Relaxed surfaces of Fe3Sn2 (R-3m)

Miller indices refer to the conventional cell with roughly a = 5.3 Å, c = 20.0 Å. A slab's termination, or an adsorbate's site, needn't be the most stable one. Unless it was free, the lattice is the bulk crystal's, which may come from another functional.

A (0001) slab (12 Fe and 8 Sn atoms, net moment 30.5 μB), relaxed in r2SCAN with the first 6 atoms held:
20
Lattice="5.3326 0 0 -2.6663 4.6182 0 0 0 25.5844" pbc="T T F"
Fe 0 1.474 11.601
Fe -1.389 3.881 11.601
Fe 1.389 3.881 11.601
Sn 2.666 1.539 11.775
Sn 0 3.079 13.809
Sn 0 0 13.932
Sn 0 0 7.013
Sn 2.666 1.539 7.167
Sn 0 3.079 9.244
Fe 1.281 0.74 9.446
Fe 4.051 0.74 9.446
Fe 2.666 3.139 9.446
Sn 2.666 1.539 15.827
Fe 0 1.577 16.166
Fe -1.3 3.83 16.166
Fe 1.3 3.83 16.166
Fe -1.289 2.334 18.137
Fe 1.289 2.334 18.137
Fe 0 4.568 18.137
Sn 0 0 18.697

A (10-11) slab (18 Fe and 12 Sn atoms, net moment 46 μB), relaxed in r2SCAN:
30
Lattice="5.3326 0 0 -2.6663 6.8447 0 0 0 26.837" pbc="T T F"
Sn 0 3.543 6.904
Fe 2.666 3.77 7.317
Sn 2.666 6.316 7.889
Fe 1.415 1.801 8.515
Fe 3.918 1.801 8.515
Fe -1.363 4.11 9.357
Fe 1.363 4.11 9.357
Sn 0 6.453 9.505
Sn 0 2.033 10.743
Fe 2.666 2.22 10.686
Sn 2.666 4.866 11.574
Fe 0 4.681 11.679
Sn 2.666 0.392 12.622
Fe 1.288 2.758 12.986
Fe 4.045 2.758 12.986
Fe -1.288 5.125 13.851
Fe 1.288 5.125 13.851
Sn 0 0.646 14.215
Fe 0 3.202 15.158
Sn 2.666 3.017 15.263
Sn 0 5.85 16.094
Fe 2.666 5.663 16.15
Sn 0 1.431 17.332
Fe -1.363 3.774 17.48
Fe 1.363 3.774 17.48
Fe -1.415 6.082 18.322
Fe 1.415 6.082 18.322
Sn 2.666 1.568 18.948
Fe 2.666 4.113 19.52
Sn 0 4.34 19.933

A (01-12) slab (18 Fe and 12 Sn atoms, net moment 47.2 μB), relaxed in r2SCAN:
30
Lattice="5.3326 0 0 0 7.3456 0 0 0 25.1022" pbc="T T F"
Sn 0 1.855 6.689
Fe 2.666 1.847 7.163
Sn 2.666 6.465 7.386
Fe 1.414 3.914 7.66
Fe 3.919 3.914 7.66
Sn 0 5.88 8.848
Fe 1.264 0.99 9.033
Fe 4.069 0.99 9.033
Fe 0 3.042 9.692
Sn 2.666 3.281 9.853
Sn 2.666 7.308 11.045
Fe 0 0.203 11.171
Fe 1.259 2.256 11.839
Fe 4.073 2.256 11.839
Sn 0 4.789 11.797
Sn 2.666 4.095 13.305
Fe 1.407 6.628 13.263
Fe 3.925 6.628 13.263
Fe 2.666 1.336 13.932
Sn 0 1.576 14.057
Sn 0 5.603 15.249
Fe 2.666 5.843 15.41
Fe 1.403 0.549 16.069
Fe 3.93 0.549 16.069
Sn 2.666 3.004 16.255
Fe 1.253 4.97 17.443
Fe 4.08 4.97 17.443
Sn 0 2.419 17.716
Fe 0 7.038 17.939
Sn 2.666 7.029 18.413

A (0001) slab (24 Fe and 16 Sn atoms, net moment 62.3 μB), relaxed in r2SCAN:
40
Lattice="5.3326 0 0 0 9.2364 0 0 0 27.7415" pbc="T T F"
Sn 0 1.015 7.105
Sn 2.666 2.604 7.22
Sn 2.666 8.67 8.917
Sn 0 4.196 9.034
Fe 1.274 1.813 9.488
Fe 4.058 1.813 9.488
Fe 2.666 4.132 9.549
Fe 0 8.757 9.451
Fe 1.342 6.433 9.788
Fe 3.991 6.433 9.788
Fe 1.276 8.466 11.499
Fe 4.057 8.466 11.499
Fe 0 1.52 11.568
Fe 1.348 3.851 11.571
Fe 3.985 3.851 11.571
Fe 2.666 6.061 11.724
Sn 2.666 1.523 11.852
Sn 0 6.138 12.272
Sn 2.666 7.794 13.798
Sn 0 0.029 13.884
Sn 0 3.05 13.857
Sn 2.666 4.521 13.944
Sn 0 6.177 15.47
Sn 2.666 1.555 15.889
Fe 2.666 6.254 16.018
Fe 0 1.559 16.174
Fe 1.276 3.849 16.242
Fe 4.057 3.849 16.242
Fe 1.348 8.464 16.17
Fe 3.985 8.464 16.17
Fe 1.342 5.882 17.954
Fe 3.991 5.882 17.954
Fe 2.666 8.183 18.193
Fe 1.274 1.266 18.254
Fe 4.058 1.266 18.254
Fe 0 3.558 18.291
Sn 0 8.119 18.708
Sn 2.666 3.645 18.825
Sn 2.666 0.475 20.521
Sn 0 2.064 20.637
